Relaxed point defects in Bi2TeO5 (Aem2)

Each is one defect in a periodic cell, named by the atoms that it adds and removes. Nearby atoms may have rearranged, and its site needn't be the most stable one. Unless it was free, the lattice is the bulk crystal's, which may come from another functional.

Te in place of one O atom (Bi24O59Te13, charge -1, atomic moments summing to 0.6 μB), loosely relaxed in r2SCAN+rVV10:
96
Lattice="-11.541 0 0 0 8.2212 8.2459 0 8.2212 -8.2459" pbc="T T T"
O -2.838 7.593 -7.478
O -11.523 8.238 -6.88
Te -6.687 9.793 -6.491
Te -7.336 6.709 -5.904
Bi -10.223 9.619 -5.737
Bi -1.204 6.909 -5.642
Te -3.831 9.533 -5.627
O -2.007 9.712 -5.183
O -8.89 7.38 -5.088
O -11.442 5.575 -4.467
O -6.491 5.936 -4.4
O -4.529 10.656 -4.27
O -11.398 10.971 -4.324
O -11.381 8.256 -4.185
O -3.445 5.525 -4.144
O -9.082 4.625 -3.819
O -8.103 11.063 -3.801
O -2.293 12.557 -3.483
Bi -10.113 6.697 -3.055
Te -4.244 6.879 -3.121
Bi -7.221 4.207 -2.974
Te -7.228 9.591 -3.038
Bi -1.091 9.558 -2.924
Bi -1.339 4.108 -2.811
Bi -10.158 12.365 -2.784
Bi -4.256 12.369 -2.831
O -2.614 7.433 -2.379
O -8.694 8.876 -2.124
O -8.535 2.677 -2.014
O -5.063 2.504 -1.742
O -0.26 2.612 -1.671
O -0.022 5.473 -1.71
O -4.964 5.889 -1.701
O -11.352 10.88 -1.694
O -6.387 10.512 -1.622
O -11.477 13.701 -1.601
O -6.814 13.956 -1.605
O -11.494 8.204 -1.422
O -8.176 5.619 -1.269
O -3.363 10.884 -1.263
O -3.34 13.921 -1.244
O -2.402 4.182 -0.867
Te -7.635 1.395 -0.842
O -9.153 11.942 -0.798
Bi -1.201 6.82 -0.262
Te -7.275 6.939 -0.28
Te -4.228 9.499 -0.331
Bi -1.351 1.383 -0.162
Bi -4.335 4.135 -0.154
Bi -10.201 9.653 -0.235
Bi -10.388 15.113 -0.208
Te -4.296 15.15 -0.194
O -9.332 1.024 -0.053
Bi -7.222 12.161 -0.099
Bi -1.358 12.297 -0.077
Bi -10.218 4.072 -0.041
O -2.697 8.908 0.568
O -8.724 7.531 0.72
O -11.412 5.534 1.024
O -6.469 5.83 1.028
O -0.114 10.862 1.021
O -11.455 2.703 1.145
O -5.029 10.471 1.064
O -0.274 13.813 1.104
O -4.953 13.934 1.085
O -3.473 2.524 1.224
O -0.057 8.177 1.327
O -8.196 10.642 1.443
O -3.387 5.546 1.486
O -8.212 13.462 1.525
O -9.131 4.265 1.899
O -2.384 12.1 1.892
Bi -10.334 6.816 2.547
Te -4.255 6.893 2.464
Bi -1.295 9.598 2.501
Te -7.29 9.46 2.573
Bi -4.316 12.217 2.596
Bi -10.259 12.333 2.621
Bi -1.291 3.967 2.749
Bi -7.215 4.365 2.706
O -2.761 7.516 3.388
O -8.768 8.91 3.565
O -0.106 5.511 3.806
O -5.022 5.867 3.849
O -6.55 10.72 3.771
O -11.394 10.892 3.84
O -8.203 5.769 4.085
O -0.136 8.163 4.056
O -3.347 10.76 4.215
Bi -1.367 6.666 5.253
Bi -10.457 9.475 5.332
Te -4.309 9.534 5.261
Te -7.464 6.946 5.357
O -9.202 7.199 5.988
O -2.891 8.886 6.28
O -0.204 8.121 6.901

Te in place of one Bi atom (Bi23O60Te13, charge +3), loosely relaxed in r2SCAN+rVV10:
96
Lattice="-11.541 0 0 0 8.2212 8.2459 0 8.2212 -8.2459" pbc="T T T"
O -8.717 8.861 -7.523
O -0.012 8.257 -6.91
Bi -1.328 6.811 -5.806
Te -7.369 6.851 -5.784
Te -4.278 9.572 -5.808
Bi -10.255 9.479 -5.661
O -8.97 7.367 -4.944
O -2.817 8.912 -4.837
O -0.216 10.82 -4.555
O -5.034 10.717 -4.51
O -0.096 5.402 -4.392
O -6.633 5.75 -4.446
O -11.539 8.164 -4.157
O -8.139 10.827 -4.121
O -3.053 5.48 -3.888
O -9.282 4.117 -3.605
O -2.381 12.406 -3.619
Bi -10.301 6.783 -2.953
Te -4.127 6.796 -3.006
Te -7.306 9.526 -3.049
Bi -1.257 9.586 -3.002
Bi -7.33 4.113 -2.897
Bi -1.332 4.113 -2.928
Bi -10.169 12.319 -2.854
Bi -4.336 12.341 -2.896
O -8.87 8.921 -2.213
O -2.779 7.57 -1.977
O -0.321 2.639 -1.826
O -0.282 5.568 -1.823
O -11.371 10.856 -1.768
O -11.36 13.787 -1.756
O -4.983 2.455 -1.724
O -5.008 5.788 -1.701
O -6.574 10.587 -1.684
O -6.576 14.043 -1.701
O -11.522 8.172 -1.397
O -8.243 2.559 -1.29
O -8.248 5.668 -1.278
O -3.349 10.853 -1.338
O -3.383 13.814 -1.329
O -2.436 4.196 -1.08
O -9.179 12.28 -0.903
Te -7.28 1.321 -0.265
Te -7.274 6.905 -0.261
Bi -10.246 9.611 -0.27
Te -4.201 9.574 -0.27
Bi -10.237 15.069 -0.264
Te -4.221 15.111 -0.279
Bi -1.277 1.35 -0.225
Bi -4.354 4.125 -0.195
Bi -1.278 6.823 -0.244
Bi -7.243 12.319 -0.176
Bi -1.276 12.339 -0.127
Te -10.144 4.101 0.146
O -2.652 8.948 0.567
O -2.656 15.708 0.555
O -8.701 7.594 0.739
O -11.2 2.705 0.902
O -11.191 5.5 0.905
O -6.5 2.468 1.021
O -6.487 5.76 1.025
O -0.137 10.862 1.039
O -0.092 13.793 1.033
O -4.864 10.683 1.123
O -4.93 14.04 1.123
O -0.001 8.163 1.347
O -3.337 2.612 1.403
O -3.361 5.614 1.378
O -8.194 10.862 1.388
O -8.198 13.8 1.363
O -9.092 4.101 1.733
O -2.339 12.503 1.814
Te -4.271 6.876 2.436
Bi -1.293 9.542 2.469
Te -7.364 9.589 2.483
Bi -4.264 12.377 2.518
Bi -7.104 4.104 2.591
Bi -10.228 6.94 2.583
Bi -1.413 4.108 2.698
Bi -10.285 12.318 2.658
O -8.959 9.055 3.318
O -2.768 7.485 3.376
O -0.178 5.595 3.696
O -5.033 5.743 3.741
O -6.644 10.687 3.829
O -0.073 11.001 3.851
O -8.147 5.615 4.122
O -11.54 8.25 4.086
O -3.011 11.004 4.357
Bi -1.266 6.79 5.229
Te -7.301 6.908 5.194
Te -4.106 9.678 5.212
Bi -10.321 9.651 5.297
O -8.856 7.52 6.041
O -2.792 8.859 6.251
O -11.524 8.26 6.849

Te in place of one Bi atom (Bi23O60Te13, charge +1), loosely relaxed in r2SCAN+rVV10:
96
Lattice="-11.541 0 0 0 8.2212 8.2459 0 8.2212 -8.2459" pbc="T T T"
O -8.735 8.883 -7.572
O -0.026 8.229 -6.89
Bi -1.309 6.756 -5.785
Te -7.309 6.931 -5.775
Te -4.292 9.562 -5.795
Bi -10.288 9.46 -5.648
O -8.877 7.481 -4.91
O -2.851 8.924 -4.789
O -11.422 5.528 -4.526
O -5.071 10.735 -4.528
O -0.236 10.814 -4.534
O -6.566 5.874 -4.4
O -3.431 5.628 -4.073
O -11.522 8.179 -4.13
O -8.165 10.821 -4.149
O -9.198 4.298 -3.644
O -2.413 12.431 -3.609
Bi -10.258 6.696 -3.005
Te -4.269 6.914 -3.002
Bi -1.245 9.539 -2.962
Te -7.309 9.562 -3.04
Bi -1.383 4.081 -2.88
Bi -7.265 4.155 -2.888
Bi -4.363 12.341 -2.876
Bi -10.19 12.309 -2.84
O -2.716 7.436 -2.088
O -8.829 8.982 -2.134
O -0.256 2.601 -1.788
O -0.198 5.537 -1.809
O -11.348 10.842 -1.753
O -11.409 13.75 -1.769
O -4.958 2.501 -1.721
O -5.042 5.822 -1.673
O -6.576 10.705 -1.737
O -6.517 14.061 -1.726
O -0.045 8.176 -1.378
O -8.201 2.619 -1.31
O -8.175 5.626 -1.292
O -3.389 10.822 -1.343
O -3.426 13.834 -1.333
O -2.387 4.308 -0.899
O -9.165 12.537 -0.904
Te -7.285 1.337 -0.294
Bi -1.26 1.328 -0.26
Bi -1.328 6.705 -0.323
Te -7.295 6.912 -0.256
Te -4.264 9.551 -0.271
Bi -10.242 14.967 -0.287
Te -4.268 15.151 -0.298
Bi -4.325 4.146 -0.163
Bi -10.332 9.528 -0.223
Bi -7.224 12.377 -0.162
Bi -1.382 12.313 -0.106
Te -10.182 4.086 0.157
O -2.761 8.914 0.63
O -2.712 15.722 0.569
O -8.798 7.513 0.677
O -11.222 2.701 0.93
O -11.24 5.459 0.941
O -6.505 2.435 1.028
O -0.244 10.827 0.992
O -0.156 13.759 0.98
O -6.518 5.818 1.072
O -4.992 10.675 1.051
O -5.041 14.095 1.056
O -3.352 2.59 1.408
O -3.39 5.635 1.447
O -0.013 8.158 1.388
O -8.172 10.841 1.354
O -8.146 13.839 1.429
O -9.102 4.114 1.731
O -2.411 12.52 1.849
Te -7.34 9.566 2.449
Te -4.306 6.903 2.481
Bi -1.274 9.557 2.516
Bi -7.112 4.09 2.589
Bi -10.263 6.906 2.592
Bi -10.206 12.309 2.638
Bi -4.351 12.378 2.583
Bi -1.437 4.087 2.716
O -8.903 8.981 3.296
O -2.832 7.512 3.457
O -0.21 5.578 3.708
O -11.375 10.854 3.743
O -5.092 5.754 3.766
O -6.661 10.663 3.815
O -8.14 5.56 4.123
O -11.539 8.197 4.121
O -3.41 10.812 4.095
Te -7.306 6.883 5.165
Te -4.255 9.568 5.216
Bi -1.3 6.785 5.254
Bi -10.321 9.611 5.297
O -8.862 7.433 6.041
O -2.722 9.002 6.127
O -0.012 8.185 6.847

Te in place of one Bi atom (Bi23O60Te13, charge +2, atomic moments summing to 0.9 μB), loosely relaxed in r2SCAN+rVV10:
96
Lattice="-11.541 0 0 0 8.2212 8.2459 0 8.2212 -8.2459" pbc="T T T"
O -8.741 8.881 -7.552
O -0.013 8.242 -6.9
Bi -1.319 6.767 -5.793
Te -7.331 6.88 -5.785
Te -4.287 9.566 -5.793
Bi -10.274 9.479 -5.657
O -8.917 7.412 -4.934
O -2.844 8.907 -4.798
O -11.465 5.485 -4.474
O -5.056 10.727 -4.512
O -0.231 10.818 -4.549
O -6.59 5.806 -4.427
O -11.523 8.181 -4.137
O -8.143 10.844 -4.132
O -3.324 5.597 -4.024
O -9.212 4.145 -3.629
O -2.394 12.433 -3.619
Te -7.303 9.552 -3.055
Bi -10.278 6.762 -2.986
Te -4.232 6.887 -2.994
Bi -1.257 9.564 -2.982
Bi -7.276 4.119 -2.88
Bi -1.347 4.101 -2.911
Bi -4.343 12.345 -2.881
Bi -10.174 12.315 -2.837
O -8.85 8.968 -2.184
O -2.735 7.487 -2.045
O -0.265 2.618 -1.819
O -0.233 5.576 -1.826
O -11.375 10.86 -1.763
O -11.37 13.77 -1.75
O -4.994 2.456 -1.708
O -5.018 5.793 -1.68
O -6.545 10.63 -1.714
O -6.547 14.019 -1.718
O -0.001 8.195 -1.389
O -3.36 10.83 -1.356
O -8.203 2.588 -1.296
O -8.206 5.635 -1.275
O -3.399 13.83 -1.327
O -2.393 4.202 -0.975
O -9.162 12.283 -0.893
Te -7.279 1.322 -0.269
Bi -1.273 1.355 -0.257
Bi -1.28 6.798 -0.28
Te -7.271 6.904 -0.261
Bi -10.27 9.608 -0.261
Te -4.214 9.557 -0.274
Bi -10.257 15.058 -0.255
Te -4.236 15.138 -0.28
Bi -4.33 4.127 -0.181
Bi -7.22 12.319 -0.172
Bi -1.328 12.333 -0.106
Te -10.152 4.096 0.148
O -2.67 8.94 0.58
O -2.672 15.72 0.568
O -8.724 7.571 0.714
O -11.207 2.712 0.918
O -11.198 5.488 0.915
O -6.505 2.438 1.043
O -0.18 10.857 1.018
O -0.124 13.783 1.005
O -6.486 5.794 1.051
O -4.902 10.672 1.08
O -4.98 14.083 1.097
O -3.34 2.604 1.424
O -3.373 5.62 1.404
O -11.54 8.163 1.366
O -8.15 10.851 1.41
O -8.162 13.805 1.392
O -9.083 4.112 1.724
O -2.366 12.551 1.856
Te -4.276 6.888 2.456
Bi -1.268 9.547 2.495
Te -7.322 9.561 2.487
Bi -7.097 4.104 2.591
Bi -10.233 6.921 2.581
Bi -10.207 12.315 2.643
Bi -4.305 12.392 2.577
Bi -1.422 4.104 2.703
O -8.902 9.006 3.33
O -2.777 7.49 3.404
O -0.182 5.586 3.699
O -5.054 5.756 3.753
O -11.443 10.915 3.779
O -6.609 10.64 3.854
O -8.145 5.599 4.116
O -11.526 8.224 4.106
O -3.278 10.904 4.213
Bi -1.271 6.784 5.24
Te -7.294 6.888 5.19
Te -4.21 9.6 5.215
Bi -10.3 9.641 5.282
O -8.84 7.473 6.065
O -2.749 8.946 6.183
O -11.539 8.225 6.853
